Crystal record: MgHg3RhNi (C2/m)

This crystal was modelled from Mg4RhNi (I422; itself a constructed crystal) by replacing 75% of the Mg by Hg in an ordered pattern.

The DFT code relaxed the cell in PBEsol, with the DFT code's soft PAW datasets, plane waves to 420 eV, Gaussian smearing of 0.1 eV. A copy was also relaxed with the hybrid HISS and the machine-learned potential PET-OMat-S.

Computing times, on virtual CPUs of a shared AMD EPYC server
Method | k-points | One run
PBEsol | 9×9×9 | 2 min on 1 CPU
r2SCAN | 9×9×9 | 1.9 min on 1 CPU
HISS | 7×7×7 | 1.8 min on 6 CPUs
PET-OMat-S | n/a | under 1 s on 1 CPU
One run is the wall time to compute the 6-atom cell from scratch, at fixed geometry with those k-points, plus any analysis of its bands, orbitals and charges, which differs between methods.

The properties listed below are for a state with no moment on Ni. HISS tends to make a metal's bands too wide and its moments too large, so a GGA is often nearer to measurement. HISS is a doubly range-separated hybrid on PBE, with exact exchange only at middle range. The density of states is a broadened average over interpolated bands, and can be 20% or more from the value at the Fermi level itself.

{"space_group": "C2/m (No. 12)", "abc_angstrom": [5.772, 9.072, 5.245], "angles": [90, 121.19, 90], "sites": [["Hg", "2c", 0, 0, 0.5], ["Hg", "4e", 0.25, 0.25, 0], ["Mg", "2d", 0, 0.5, 0.5], ["Ni", "2a", 0, 0, 0], ["Rh", "2b", 0, 0.5, 0]]}

At 0 K, PBEsol finds no imaginary vibration at the zone centre. Its PBEsol energy of mixing from Mg4RhNi and Hg4RhNi in the I422 structure is −44 meV/atom.

Property | PBEsol | HISS | PET-OMat-S
Formation energy (eV/atom) | −0.126 | n/a | −0.078
Volume per atom (Å³) | 19.58 | 19.87 | 20.71
Bulk modulus (GPa) | 98 | n/a | 80
Density of states within 0.4 eV of E_F (states/eV per atom) | 0.42 | 0.30 | n/a
Shear modulus (GPa) | 43 | n/a | 38
Debye temperature from elasticity (K) | 243 | n/a | 229

It has no band gap in PBEsol. It has none in HISS either.